Relaxed structures from a DFT study of Zn at the coincidence interface of Ru(0001) with β-Si3N4(0001)

They can include metastable forms and reference structures, such as a clean host or a free molecule. Learned potentials proposed many of the starting structures, and made any amorphous part.

A periodic cell (N96Ru149Si72Zn), relaxed in r2SCAN with the first 67 atoms held:
318
Lattice="13.5215 0 0 -6.7608 11.71 0 0 0 24.551" pbc="T T T"
Ru 2.24 0.791 0.638
Ru 4.955 5.45 0.638
Ru -3.128 5.488 0.618
Ru -0.438 5.472 0.638
Ru 6.314 7.772 0.618
Ru -3.189 10.163 0.618
Ru 4.944 0.763 0.735
Ru -0.457 0.888 0.662
Ru -1.814 3.144 0.735
Ru 6.22 3.066 0.662
Ru 9.002 3.11 0.68
Ru 7.588 5.405 0.707
Ru -1.715 7.775 0.707
Ru 0.995 7.759 0.662
Ru 3.627 7.806 0.735
Ru -0.434 10.147 0.68
Ru -5.877 10.243 0.707
Ru 4.95 10.166 0.68
Ru 7.614 0.785 0.839
Ru 10.392 0.82 0.839
Ru 3.578 3.05 0.823
Ru 0.849 3.183 0.823
Ru 2.329 5.48 0.823
Ru -4.508 7.808 0.788
Ru 2.273 10.108 0.839
N 11.282 1.07 21.818
N 2.063 1.39 21.819
N 6.953 1.432 21.818
N 4.525 4.998 21.819
N 0.169 5.326 21.819
N 8.827 5.316 21.804
N -2.257 8.893 21.804
N 2.044 9.211 21.818
N 6.948 9.215 21.804
Si 9.543 3.704 21.879
Si -1.563 5.524 21.944
Si 5.563 6.399 21.944
Si 5.194 9.401 21.879
Si -1.219 10.318 21.879
Si -4.003 11.5 21.944
N 4.497 0.027 22.009
Si 5.221 1.648 21.953
Si -1.186 2.462 21.953
N -2.228 3.9 22.009
Si 2.723 7.603 21.953
N 4.488 7.787 22.009
N 9.013 0.001 23.216
Si 10.805 0.17 23.215
Si 7.971 1.469 23.215
N 8.974 2.833 23.203
N 2.252 3.904 23.213
Si 8.375 6.158 23.232
N -4.508 7.808 23.184
Si -2.761 8.08 23.232
Si 7.904 9.185 23.232
Si 1.502 10.075 23.215
N -0.181 10.261 23.203
N 4.724 10.329 23.203
Si 1.597 2.174 23.281
Si 4.079 4.202 23.281
Si 1.082 5.337 23.281
N -0.166 2.264 23.372
N 4.882 2.631 23.372
N -2.109 6.414 23.38
N 6.606 6.427 23.38
N 2.041 6.818 23.372
N -4.501 10.583 23.38
Ru 10.339 3.922 2.736
Ru 4.984 8.603 2.736
Ru -1.805 10.901 2.736
Ru 0.916 1.54 2.774
Ru 3.596 1.508 2.805
Ru 6.289 1.569 2.787
Ru 11.734 1.576 2.784
Ru -0.493 3.941 2.813
Ru 2.255 3.906 2.819
Ru 4.967 3.926 2.78
Ru 7.649 3.891 2.763
Ru -1.828 6.236 2.838
Ru 0.877 6.245 2.776
Ru 9.01 6.202 2.757
Ru 3.654 6.265 2.811
Ru 6.311 6.271 2.843
Ru -3.117 8.61 2.757
Ru -0.432 8.588 2.763
Ru 2.257 8.568 2.787
Ru 7.624 8.613 2.757
Ru -4.488 10.917 2.842
Ru 6.299 10.947 2.764
Ru 8.992 1.583 2.861
Ru 0.894 10.902 2.863
Ru 3.633 10.939 2.862
Ru 2.248 0.777 4.907
Ru 4.957 0.773 4.934
Ru 7.643 0.78 4.931
Ru 10.362 0.791 4.929
Ru 13.065 0.78 4.929
Ru 0.884 3.117 4.917
Ru 3.615 3.116 4.927
Ru 6.305 3.12 4.926
Ru 9.008 3.143 4.921
Ru 11.701 3.124 4.929
Ru -0.459 5.472 4.91
Ru 2.249 5.479 4.933
Ru 4.958 5.464 4.912
Ru 7.662 5.457 4.905
Ru 10.352 5.456 4.921
Ru -1.804 7.819 4.899
Ru 0.9 7.81 4.925
Ru 3.605 7.816 4.935
Ru 6.3 7.819 4.923
Ru 9.01 7.808 4.905
Ru -3.146 10.148 4.92
Ru -0.475 10.142 4.925
Ru 2.258 10.136 4.933
Ru 4.97 10.135 4.925
Ru 7.647 10.15 4.905
Ru 2.254 3.91 7.037
Ru 9.016 6.263 7.046
Ru -3.175 8.588 7.047
Ru 7.669 8.577 7.045
Ru 11.733 1.53 7.062
Ru 0.897 1.553 7.067
Ru 3.608 1.584 7.099
Ru 6.309 1.585 7.092
Ru 9.016 1.564 7.084
Ru -0.44 3.898 7.085
Ru 4.95 3.902 7.09
Ru 7.665 3.902 7.067
Ru 10.36 3.894 7.061
Ru 0.906 6.25 7.081
Ru 3.579 6.239 7.1
Ru 6.312 6.242 7.083
Ru -1.81 6.264 7.073
Ru -0.456 8.598 7.069
Ru 2.231 8.58 7.092
Ru 4.938 8.588 7.074
Ru -4.517 10.931 7.081
Ru -1.801 10.947 7.071
Ru 0.896 10.936 7.086
Ru 3.6 10.924 7.088
Ru 6.299 10.926 7.072
Ru -1.771 3.071 9.123
Ru -0.441 5.462 9.141
Ru 10.346 5.477 9.145
Ru -1.835 7.877 9.147
Ru 2.24 0.813 9.162
Ru 7.662 0.795 9.213
Ru 10.373 0.766 9.214
Ru 4.958 0.854 9.214
Ru 0.898 3.09 9.179
Ru 9.011 3.109 9.203
Ru 4.927 5.451 9.166
Ru 7.725 5.456 9.156
Ru 0.852 7.803 9.245
Ru 3.532 7.773 9.215
Ru 6.316 7.814 9.151
Ru 9.006 7.809 9.229
Ru -3.166 10.138 9.155
Ru 2.238 10.141 9.221
Ru 7.619 10.098 9.152
Ru -0.448 10.162 9.208
Ru 4.941 10.151 9.213
Ru -0.436 0.756 9.258
Ru 3.629 3.141 9.265
Ru 6.324 3.167 9.251
Ru 2.2 5.486 9.278
Ru -1.858 6.3 11.114
Ru 6.362 6.262 11.112
Ru -4.533 10.908 11.113
Ru 10.523 3.916 11.194
Ru 4.898 8.465 11.223
Ru -1.876 11.032 11.218
Ru 11.724 1.42 11.311
Ru 9.038 1.506 11.264
Ru 6.433 1.642 11.287
Zn -0.363 3.822 11.271
Ru 2.258 3.897 11.257
Ru 4.953 3.988 11.35
Ru 7.719 3.993 11.32
Ru 9.042 6.196 11.313
Ru -3.125 8.627 11.308
Ru -0.559 8.58 11.326
Ru 2.114 8.634 11.29
Ru 7.595 8.587 11.31
Ru 6.378 10.849 11.331
Ru 3.548 10.938 11.267
Ru 0.932 10.981 11.262
Ru 0.962 1.492 11.385
Ru 3.55 1.657 11.386
Ru 3.522 6.148 11.406
Ru 0.801 6.205 11.379
N 2.119 1.399 13.227
N 4.504 5.035 13.221
N 8.71 5.277 13.229
N -2.148 8.762 13.226
N 7.013 9.371 13.226
N 11.262 1.19 13.341
N 6.825 1.391 13.321
Si 5.114 1.553 13.327
Si 9.444 3.724 13.3
N 11.228 3.97 13.319
N 0.2 5.455 13.295
Si -1.52 5.61 13.288
Si 5.638 6.382 13.283
Si 2.884 7.555 13.347
N 2.149 9.105 13.328
Si 5.304 9.537 13.314
Si -1.152 10.159 13.314
Si -4.039 11.453 13.285
Si -1.228 2.535 13.357
N 4.648 7.885 13.362
N -2.245 11.564 13.357
N 2.252 3.92 14.533
Si 10.751 0.236 14.65
Si 7.929 1.397 14.623
Si 1.583 2.307 14.623
Si 3.989 4.122 14.621
Si 8.296 6.199 14.637
N -4.502 7.806 14.576
Si -2.748 7.965 14.641
Si 8.004 9.246 14.639
Si 1.596 10.056 14.634
N 2.245 11.701 14.567
N -0.169 2.501 14.722
N 4.671 2.496 14.721
N 8.968 2.831 14.695
Si 1.225 5.35 14.652
N 6.569 6.373 14.742
N -0.157 10.219 14.711
N 4.748 10.359 14.716
N -4.504 10.651 14.746
N -2.055 6.381 14.751
N 2.325 6.71 14.757
N 4.525 0.006 16.111
N 11.272 1.054 16.122
N 2.032 1.437 16.1
N 6.982 1.439 16.11
Si 5.229 1.629 16.14
Si -1.2 2.471 16.148
Si 9.509 3.712 16.116
N -2.246 3.892 16.109
N 4.522 4.94 16.099
N 8.79 5.327 16.093
N 0.237 5.353 16.119
Si -1.526 5.511 16.147
Si 5.552 6.379 16.145
N 4.525 7.82 16.127
N -2.242 8.845 16.092
N 2.05 9.231 16.124
N 6.997 9.252 16.091
Si 5.24 9.437 16.125
Si -1.2 10.274 16.12
Si -3.996 11.536 16.145
Si 2.772 7.623 16.164
N 9.018 0.003 17.536
Si 10.776 0.195 17.547
Si 7.973 1.429 17.538
Si 1.547 2.292 17.541
N 2.261 3.908 17.529
Si 4.018 4.095 17.539
Si 8.304 6.191 17.53
N -4.502 7.807 17.52
Si -2.745 7.993 17.529
Si 7.982 9.238 17.53
Si 1.547 10.094 17.544
N -0.213 2.459 17.583
N 4.746 2.486 17.58
N 9.005 2.868 17.552
Si 1.22 5.337 17.552
N -2.013 6.381 17.581
N 6.542 6.36 17.581
N 2.254 6.77 17.594
N -0.216 10.264 17.556
N 4.752 10.296 17.559
N -4.512 10.681 17.578
N 4.508 0.004 19.03
N 11.29 1.038 18.986
N 2.021 1.425 18.985
N 6.984 1.454 18.98
Si 5.224 1.622 19.026
Si -1.204 2.477 19.028
Si 9.518 3.716 18.989
N -2.246 3.906 19.029
N 4.526 4.941 18.984
N 8.782 5.326 18.969
N 0.226 5.352 18.991
Si -1.534 5.521 19.025
Si 5.554 6.38 19.023
Si 2.754 7.618 19.036
N 4.513 7.806 19.036
N -2.236 8.843 18.968
N 2.018 9.227 18.986
N 6.989 9.255 18.967
Si 5.226 9.422 18.992
Si -1.21 10.287 18.99
Si -4.008 11.525 19.024
N 9.015 0.002 20.442
Si 10.778 0.182 20.41
Si 7.977 1.438 20.408
Si 1.541 2.288 20.419
N 9.02 2.868 20.419
N 2.256 3.905 20.444
Si 4.014 4.095 20.418
Si 1.212 5.332 20.423
Si 8.299 6.195 20.397
N -4.506 7.808 20.418
Si -2.751 7.993 20.397
Si 7.978 9.235 20.398
Si 1.529 10.096 20.41
N -0.23 10.283 20.421
N 4.735 10.276 20.421
N -0.214 2.464 20.472
N 4.738 2.486 20.47
N -2.029 6.383 20.468
N 6.543 6.374 20.468
N 2.242 6.763 20.475
N -4.511 10.667 20.467

A periodic cell (N96Ru149Si72Zn), relaxed in r2SCAN with the first 67 atoms held:
318
Lattice="13.5215 0 0 -6.7608 11.71 0 0 0 24.551" pbc="T T T"
Ru 2.24 0.791 0.638
Ru 4.955 5.45 0.638
Ru -3.128 5.488 0.618
Ru -0.438 5.472 0.638
Ru 6.314 7.772 0.618
Ru -3.189 10.163 0.618
Ru 4.944 0.763 0.735
Ru -0.457 0.888 0.662
Ru -1.814 3.144 0.735
Ru 6.22 3.066 0.662
Ru 9.002 3.11 0.68
Ru 7.588 5.405 0.707
Ru -1.715 7.775 0.707
Ru 0.995 7.759 0.662
Ru 3.627 7.806 0.735
Ru -0.434 10.147 0.68
Ru -5.877 10.243 0.707
Ru 4.95 10.166 0.68
Ru 7.614 0.785 0.839
Ru 10.392 0.82 0.839
Ru 3.578 3.05 0.823
Ru 0.849 3.183 0.823
Ru 2.329 5.48 0.823
Ru -4.508 7.808 0.788
Ru 2.273 10.108 0.839
N 11.282 1.07 21.818
N 2.063 1.39 21.819
N 6.953 1.432 21.818
N 4.525 4.998 21.819
N 0.169 5.326 21.819
N 8.827 5.316 21.804
N -2.257 8.893 21.804
N 2.044 9.211 21.818
N 6.948 9.215 21.804
Si 9.543 3.704 21.879
Si -1.563 5.524 21.944
Si 5.563 6.399 21.944
Si 5.194 9.401 21.879
Si -1.219 10.318 21.879
Si -4.003 11.5 21.944
N 4.497 0.027 22.009
Si 5.221 1.648 21.953
Si -1.186 2.462 21.953
N -2.228 3.9 22.009
Si 2.723 7.603 21.953
N 4.488 7.787 22.009
N 9.013 0.001 23.216
Si 10.805 0.17 23.215
Si 7.971 1.469 23.215
N 8.974 2.833 23.203
N 2.252 3.904 23.213
Si 8.375 6.158 23.232
N -4.508 7.808 23.184
Si -2.761 8.08 23.232
Si 7.904 9.185 23.232
Si 1.502 10.075 23.215
N -0.181 10.261 23.203
N 4.724 10.329 23.203
Si 1.597 2.174 23.281
Si 4.079 4.202 23.281
Si 1.082 5.337 23.281
N -0.166 2.264 23.372
N 4.882 2.631 23.372
N -2.109 6.414 23.38
N 6.606 6.427 23.38
N 2.041 6.818 23.372
N -4.501 10.583 23.38
Ru 10.34 3.921 2.735
Ru 4.985 8.606 2.739
Ru -1.803 10.902 2.737
Ru 0.917 1.544 2.776
Ru 3.596 1.51 2.808
Ru 6.291 1.571 2.789
Ru 11.734 1.577 2.797
Ru -0.491 3.943 2.802
Ru 2.253 3.905 2.822
Ru 4.969 3.927 2.78
Ru 7.654 3.89 2.765
Ru -1.824 6.237 2.842
Ru 0.88 6.247 2.78
Ru 9.013 6.204 2.758
Ru 3.658 6.266 2.809
Ru 6.314 6.272 2.844
Ru -3.115 8.61 2.757
Ru -0.43 8.589 2.763
Ru 2.26 8.568 2.787
Ru 7.625 8.615 2.758
Ru -4.486 10.919 2.842
Ru 6.301 10.947 2.763
Ru 8.995 1.586 2.861
Ru 0.895 10.904 2.863
Ru 3.636 10.94 2.86
Ru -0.453 0.787 4.926
Ru 2.252 0.78 4.912
Ru 4.963 0.775 4.934
Ru 7.646 0.783 4.934
Ru 10.369 0.797 4.934
Ru 0.888 3.118 4.936
Ru 3.617 3.118 4.929
Ru 6.311 3.121 4.929
Ru 9.017 3.144 4.932
Ru 11.709 3.126 4.933
Ru -0.45 5.473 4.909
Ru 2.254 5.481 4.929
Ru 4.964 5.465 4.913
Ru 7.668 5.46 4.907
Ru 10.356 5.459 4.918
Ru -4.506 7.811 4.903
Ru -1.798 7.818 4.902
Ru 0.905 7.81 4.927
Ru 3.61 7.818 4.937
Ru 6.304 7.822 4.925
Ru -3.142 10.15 4.921
Ru -0.469 10.143 4.926
Ru 2.263 10.136 4.933
Ru 4.974 10.138 4.936
Ru 7.652 10.15 4.904
Ru 9.023 6.266 7.045
Ru -3.166 8.588 7.042
Ru 7.676 8.582 7.048
Ru 0.909 1.571 7.082
Ru 3.613 1.585 7.096
Ru 6.319 1.586 7.093
Ru 9.018 1.569 7.086
Ru 11.733 1.551 7.102
Ru -0.431 3.9 7.081
Ru 2.256 3.907 7.054
Ru 4.958 3.904 7.092
Ru 7.677 3.903 7.074
Ru 10.373 3.896 7.069
Ru 0.912 6.248 7.091
Ru 3.592 6.241 7.095
Ru 6.319 6.244 7.081
Ru -1.799 6.26 7.082
Ru -0.447 8.6 7.066
Ru 2.238 8.586 7.092
Ru 4.945 8.598 7.082
Ru -4.512 10.93 7.087
Ru -1.789 10.949 7.073
Ru 0.902 10.938 7.091
Ru 3.608 10.919 7.076
Ru 6.308 10.924 7.065
Ru 10.353 5.484 9.142
Ru -3.145 10.136 9.148
Ru 2.252 0.805 9.163
Ru 7.672 0.799 9.218
Ru 10.378 0.768 9.196
Ru 13.08 0.76 9.218
Ru 4.969 0.858 9.212
Ru -1.738 3.088 9.177
Ru 9.028 3.112 9.219
Ru -0.425 5.461 9.162
Ru 4.943 5.453 9.166
Ru 7.732 5.46 9.153
Ru -4.503 7.81 9.23
Ru 0.867 7.803 9.249
Ru 3.543 7.776 9.211
Ru 6.324 7.815 9.151
Ru -1.822 7.872 9.15
Ru 7.625 10.102 9.155
Ru -0.438 10.159 9.212
Ru 2.25 10.15 9.22
Ru 4.948 10.166 9.228
Ru 0.893 3.092 9.267
Ru 3.639 3.141 9.264
Ru 6.331 3.163 9.252
Ru 2.226 5.485 9.265
Ru -1.837 6.29 11.112
Ru 6.366 6.264 11.115
Ru -4.506 10.881 11.11
Ru 10.51 3.925 11.203
Ru 4.903 8.474 11.22
Ru -1.866 11.038 11.221
Zn 11.755 1.377 11.319
Ru 9.037 1.536 11.285
Ru 6.452 1.642 11.289
Ru 2.256 3.903 11.258
Ru 7.704 4.003 11.333
Ru 9.058 6.187 11.305
Ru -3.108 8.639 11.307
Ru -0.542 8.565 11.326
Ru 7.608 8.598 11.302
Ru 2.136 8.663 11.284
Ru 6.41 10.826 11.345
Ru 3.544 10.892 11.3
Ru 0.934 10.985 11.265
Ru 0.991 1.507 11.353
Ru 3.56 1.655 11.384
Ru -0.35 3.874 11.392
Ru 4.973 3.991 11.357
Ru 0.817 6.202 11.366
Ru 3.55 6.156 11.386
N 2.1 1.389 13.225
N 4.507 5.031 13.224
N 0.148 5.289 13.228
N 8.671 5.278 13.216
N -2.151 8.768 13.227
N 7.001 9.385 13.219
N 11.277 1.226 13.317
N 6.82 1.378 13.323
Si 5.112 1.549 13.325
Si -1.217 2.607 13.341
Si 9.379 3.708 13.3
Si -1.585 5.588 13.283
Si 5.63 6.384 13.283
Si 2.868 7.555 13.327
N 2.174 9.129 13.32
Si 5.286 9.541 13.31
Si -1.151 10.163 13.312
Si -4.045 11.451 13.284
N 11.138 3.975 13.354
N 4.637 7.884 13.359
N -2.25 11.564 13.357
N 2.252 3.904 14.522
N 9.015 0.004 14.557
Si 10.766 0.269 14.628
Si 7.919 1.391 14.63
Si 1.566 2.295 14.622
Si 3.989 4.115 14.619
Si 1.202 5.303 14.621
Si 8.281 6.202 14.632
N 9.011 7.807 14.57
Si -2.756 7.971 14.638
Si 7.993 9.247 14.635
Si 1.604 10.071 14.628
N -0.181 2.513 14.732
N 4.67 2.492 14.721
N 8.927 2.834 14.709
N -2.047 6.39 14.745
N 6.558 6.38 14.743
N 2.266 6.706 14.722
N -0.154 10.223 14.707
N 4.745 10.374 14.711
N -4.511 10.649 14.745
N 4.518 0.002 16.11
N 11.267 1.059 16.124
N 2.022 1.431 16.099
N 6.971 1.424 16.116
Si 5.222 1.624 16.141
Si 9.496 3.713 16.116
N 11.262 3.894 16.111
N 4.51 4.94 16.096
N 0.227 5.342 16.098
N 8.783 5.331 16.088
Si -1.536 5.509 16.144
Si 5.537 6.382 16.142
Si 2.744 7.616 16.142
N 4.501 7.817 16.109
N -2.247 8.845 16.09
N 2.042 9.232 16.114
N 6.984 9.248 16.088
Si 5.224 9.44 16.117
Si -1.201 10.274 16.116
Si -4.003 11.531 16.144
Si -1.209 2.473 16.151
N 9.013 0.001 17.533
Si 10.77 0.194 17.542
Si 7.967 1.426 17.539
Si 1.538 2.289 17.54
N 2.253 3.905 17.522
Si 4.01 4.093 17.538
Si 1.211 5.332 17.539
Si 8.296 6.192 17.526
N -4.508 7.808 17.516
Si -2.75 7.994 17.528
Si 7.973 9.237 17.526
Si 1.542 10.092 17.539
N -0.22 2.461 17.586
N 4.74 2.484 17.58
N 8.994 2.868 17.554
N -2.016 6.382 17.578
N 6.533 6.362 17.576
N 2.239 6.769 17.58
N -0.22 10.261 17.554
N 4.744 10.293 17.555
N -4.519 10.679 17.577
N 4.504 0.003 19.028
N 11.286 1.036 18.984
N 2.017 1.423 18.984
N 6.98 1.452 18.982
Si 5.22 1.621 19.026
Si -1.209 2.476 19.029
Si 9.512 3.716 18.989
N -2.252 3.905 19.029
N 4.52 4.94 18.982
N 8.775 5.327 18.966
N 0.222 5.35 18.983
Si -1.538 5.521 19.023
Si 5.548 6.379 19.022
Si 2.747 7.616 19.026
N 4.506 7.804 19.028
N -2.24 8.842 18.967
N 2.013 9.225 18.981
N 6.984 9.254 18.966
Si 5.22 9.421 18.989
Si -1.214 10.286 18.989
Si -4.012 11.523 19.022
N 9.013 0.001 20.441
Si 10.776 0.181 20.409
Si 7.976 1.438 20.408
Si 1.538 2.287 20.419
N 9.017 2.868 20.419
N 2.253 3.905 20.442
Si 4.011 4.095 20.418
Si 1.208 5.332 20.418
Si 8.296 6.195 20.396
N -4.508 7.808 20.417
Si -2.753 7.993 20.397
Si 7.975 9.235 20.396
Si 1.527 10.094 20.408
N -0.232 10.281 20.419
N 4.732 10.274 20.42
N -0.217 2.463 20.472
N 4.735 2.486 20.47
N -2.03 6.383 20.467
N 6.54 6.374 20.466
N 2.24 6.763 20.47
N -4.513 10.667 20.466

A slab (N96Ru149Si72Zn), relaxed in r2SCAN with the first 67 atoms held:
318
Lattice="13.5215 0 0 -6.7608 11.71 0 0 0 35.77" pbc="T T F"
N 11.282 1.07 15.294
N 2.063 1.39 15.295
N 6.953 1.432 15.294
N 4.525 4.998 15.295
N 0.169 5.326 15.295
N 8.827 5.316 15.28
N -2.257 8.893 15.28
N 2.044 9.211 15.294
N 6.948 9.215 15.28
Si 5.221 1.648 15.429
Si -1.186 2.462 15.429
Si 9.543 3.704 15.356
Si -1.563 5.524 15.421
Si 5.563 6.399 15.421
Si 2.723 7.604 15.429
Si 5.194 9.401 15.356
Si -1.219 10.318 15.356
Si -4.003 11.5 15.421
N 4.496 0.027 15.486
N -2.228 3.9 15.486
N 4.488 7.787 15.486
N 9.013 0.001 16.692
Si 10.805 0.17 16.692
Si 7.971 1.469 16.692
N 8.974 2.833 16.679
N 2.252 3.904 16.69
Si 8.375 6.158 16.708
N -4.508 7.808 16.66
Si -2.761 8.08 16.708
Si 7.904 9.185 16.708
Si 1.502 10.075 16.692
N -0.181 10.261 16.679
N 4.724 10.329 16.679
Si 1.597 2.174 16.758
N -0.166 2.264 16.848
N 4.882 2.631 16.848
Si 4.079 4.202 16.758
Si 1.082 5.337 16.758
N 2.041 6.818 16.848
N -2.109 6.414 16.856
N 6.606 6.427 16.856
N -4.501 10.583 16.856
Ru -3.128 5.488 18.645
Ru 6.313 7.772 18.645
Ru -3.189 10.163 18.645
Ru 2.24 0.791 18.666
Ru -0.457 0.888 18.69
Ru 6.22 3.066 18.69
Ru 9.002 3.11 18.708
Ru 4.955 5.45 18.666
Ru 7.588 5.405 18.734
Ru -0.438 5.472 18.666
Ru -1.716 7.775 18.734
Ru 0.995 7.76 18.69
Ru -0.434 10.147 18.708
Ru -5.877 10.243 18.734
Ru 4.95 10.166 18.708
Ru 4.944 0.763 18.763
Ru 3.578 3.05 18.85
Ru -1.814 3.144 18.763
Ru 0.849 3.183 18.85
Ru 2.329 5.48 18.85
Ru -4.508 7.808 18.815
Ru 3.627 7.806 18.763
Ru 7.614 0.785 18.866
Ru 10.392 0.82 18.866
Ru 2.272 10.108 18.866
N 4.504 0.002 6.499
N -2.253 3.906 6.499
N 4.506 7.806 6.499
N 11.256 1.064 6.699
N 2.05 1.436 6.705
N 6.972 1.412 6.699
N 4.492 4.963 6.705
N 0.216 5.314 6.705
N 8.81 5.338 6.693
N -2.268 8.867 6.694
N 2.051 9.238 6.699
N 6.976 9.219 6.693
Si 2.808 0.046 6.944
Si 5.389 1.449 6.945
Si 12.079 2.415 6.945
Si 9.57 3.949 6.933
Si -1.367 5.352 6.944
Si 5.316 6.315 6.944
Si 2.81 7.849 6.945
Si 5.393 9.256 6.933
Si -1.444 10.22 6.933
Si 10.762 0.187 8.049
Si 7.977 1.423 8.049
Si 8.298 6.202 8.045
Si -2.76 7.992 8.045
Si 7.979 9.23 8.045
Si 1.539 10.103 8.049
N 9.013 0.001 8.076
Si 1.538 2.298 8.057
N 9.059 2.851 8.139
N 2.252 3.905 8.086
Si 4.001 4.089 8.057
Si 1.219 5.326 8.057
N -4.508 7.808 8.07
N 4.697 10.246 8.139
N -0.239 10.326 8.139
N 4.696 2.439 8.154
N -0.238 2.521 8.154
N -2.063 6.343 8.151
N 6.522 6.423 8.151
N 2.299 6.753 8.154
N -4.462 10.658 8.151
N 4.505 0.001 9.553
N 11.294 1.003 9.568
N 1.978 1.429 9.575
N 7.005 1.476 9.568
Si 5.247 1.623 9.623
Si -1.221 2.451 9.623
Si 9.491 3.737 9.606
N -2.255 3.905 9.553
N 4.533 4.905 9.575
N 8.739 5.333 9.562
N 0.245 5.38 9.575
Si -1.512 5.526 9.621
Si 5.539 6.354 9.621
Si 2.73 7.639 9.623
N 4.506 7.807 9.553
N -2.228 8.808 9.562
N 1.98 9.235 9.568
N 7.007 9.283 9.562
Si 5.249 9.43 9.606
Si -1.222 10.257 9.606
Si -4.031 11.544 9.62
N 9.013 0.001 11.018
Si 10.769 0.186 11.004
Si 7.976 1.429 11.005
Si 1.534 2.293 11.013
N -0.229 2.47 11.049
N 4.736 2.473 11.049
N 9.012 2.868 11.026
N 2.252 3.905 11.024
Si 4.007 4.088 11.013
Si 1.216 5.333 11.013
Si 8.294 6.198 10.998
N -2.024 6.376 11.046
N 6.531 6.372 11.046
N 2.25 6.771 11.049
N -4.508 7.808 11.004
Si -2.754 7.99 10.998
Si 7.979 9.236 10.998
Si 1.534 10.099 11.005
N -0.229 10.277 11.026
N 4.736 10.279 11.026
N -4.511 10.675 11.046
N 11.289 1.031 12.45
N 6.984 1.457 12.45
N 8.771 5.327 12.44
N -2.239 8.838 12.44
N 2.007 9.226 12.45
N 6.986 9.258 12.44
N 4.503 0.003 12.497
N 2.009 1.422 12.458
Si 5.223 1.619 12.5
Si -1.212 2.475 12.5
Si 9.512 3.72 12.467
N -2.252 3.906 12.497
N 4.524 4.935 12.458
N 0.224 5.357 12.458
Si -1.535 5.52 12.496
Si 5.545 6.377 12.496
Si 2.747 7.62 12.5
N 4.506 7.804 12.497
Si 5.224 9.419 12.467
Si -1.218 10.284 12.467
Si -4.014 11.527 12.496
N 9.013 0.001 13.916
Si 10.776 0.182 13.882
Si 7.975 1.437 13.882
Si 1.538 2.287 13.895
N -0.219 2.464 13.943
N 4.735 2.485 13.943
N 9.019 2.868 13.894
N 2.252 3.905 13.923
Si 4.011 4.094 13.895
Si 1.209 5.333 13.895
Si 8.296 6.196 13.872
N -2.031 6.381 13.939
N 6.539 6.376 13.939
N 2.241 6.765 13.943
N -4.508 7.808 13.895
Si -2.754 7.993 13.872
Si 7.975 9.235 13.872
Si 1.528 10.094 13.882
N -0.233 10.283 13.894
N 4.732 10.273 13.893
N -4.511 10.667 13.939
Ru 0.914 1.538 20.807
Ru 3.591 1.503 20.83
Ru 6.286 1.567 20.817
Ru 11.734 1.575 20.816
Ru -0.495 3.942 20.829
Ru 4.968 3.925 20.805
Ru 7.648 3.886 20.792
Ru 10.34 3.92 20.768
Ru 0.874 6.242 20.806
Ru 9.008 6.203 20.789
Ru 3.661 6.261 20.827
Ru -3.119 8.602 20.793
Ru -0.434 8.584 20.795
Ru 2.26 8.562 20.82
Ru 4.985 8.6 20.767
Ru 7.628 8.61 20.788
Ru -1.806 10.896 20.767
Ru 6.303 10.945 20.793
Ru 8.99 1.58 20.888
Ru 2.252 3.901 20.853
Ru -1.83 6.234 20.871
Ru 6.312 6.27 20.884
Ru -4.49 10.911 20.87
Ru 0.893 10.897 20.888
Ru 3.634 10.935 20.889
Ru 2.248 0.773 22.944
Ru 0.884 3.118 22.95
Ru 3.617 3.11 22.948
Ru -0.456 5.472 22.943
Ru 2.254 5.483 22.947
Ru 4.963 5.464 22.944
Ru 7.664 5.46 22.939
Ru 10.349 5.46 22.946
Ru -1.803 7.811 22.942
Ru 6.31 7.825 22.946
Ru -3.145 10.14 22.948
Ru 7.656 10.151 22.941
Ru 4.962 0.764 22.965
Ru 7.645 0.777 22.959
Ru 10.369 0.796 22.958
Ru 13.065 0.783 22.956
Ru 6.306 3.118 22.966
Ru 9.012 3.144 22.953
Ru 11.7 3.128 22.965
Ru 0.906 7.809 22.955
Ru 3.615 7.817 22.976
Ru 9.013 7.806 22.97
Ru -0.472 10.138 22.957
Ru 2.265 10.14 22.959
Ru 4.975 10.142 22.955
Ru 0.905 1.561 25.11
Ru 3.601 1.56 25.109
Ru 6.306 1.565 25.121
Ru 9.011 1.561 25.113
Ru 11.72 1.559 25.114
Ru -0.451 3.906 25.108
Ru 2.252 3.901 25.091
Ru 4.951 3.902 25.105
Ru 7.661 3.904 25.102
Ru 10.361 3.905 25.115
Ru -1.808 6.243 25.116
Ru 0.899 6.24 25.112
Ru 3.604 6.24 25.105
Ru 6.31 6.247 25.119
Ru 9.011 6.241 25.098
Ru -3.157 8.582 25.11
Ru -0.453 8.585 25.107
Ru 2.254 8.579 25.122
Ru 4.962 8.588 25.108
Ru 7.66 8.589 25.096
Ru -4.508 10.923 25.116
Ru -1.804 10.921 25.112
Ru 0.899 10.923 25.115
Ru 3.605 10.928 25.115
Ru 6.312 10.927 25.112
Ru -0.45 0.784 27.243
Ru 2.257 0.776 27.238
Ru 4.954 0.775 27.25
Ru 7.662 0.776 27.24
Ru 10.36 0.775 27.242
Ru -1.801 3.118 27.247
Ru 0.895 3.117 27.237
Ru 3.603 3.119 27.242
Ru 6.307 3.125 27.249
Ru 9.012 3.12 27.242
Ru -0.452 5.466 27.239
Ru 2.251 5.459 27.241
Ru 4.975 5.47 27.207
Ru 7.644 5.472 27.21
Ru 10.363 5.461 27.243
Ru -1.806 7.803 27.241
Ru 0.897 7.8 27.25
Ru 6.312 7.788 27.212
Ru -3.157 10.143 27.243
Ru 2.252 10.146 27.243
Ru 4.958 10.149 27.243
Ru 7.661 10.146 27.242
Ru 3.61 7.8 27.253
Ru 9.008 7.802 27.255
Ru -0.452 10.143 27.25
Ru 0.902 1.556 29.288
Ru 3.626 1.593 29.289
Ru 6.309 1.556 29.294
Ru 8.99 1.593 29.29
Ru 11.715 1.552 29.288
Ru -0.452 3.905 29.289
Ru 2.241 3.891 29.277
Ru 4.932 3.871 29.289
Ru 7.682 3.871 29.289
Ru 10.374 3.894 29.283
Ru -1.851 6.241 29.296
Ru 0.95 6.24 29.291
Ru 3.567 6.234 29.289
Ru 9.05 6.235 29.29
Ru -3.158 8.582 29.297
Ru -0.454 8.587 29.29
Ru 2.251 8.582 29.295
Ru 4.948 8.617 29.289
Ru 7.67 8.617 29.29
Ru -4.53 10.891 29.295
Ru -1.802 10.922 29.29
Ru 0.897 10.925 29.29
Ru 3.624 10.889 29.29
Ru 6.309 10.939 29.283
Zn 6.309 6.24 29.526
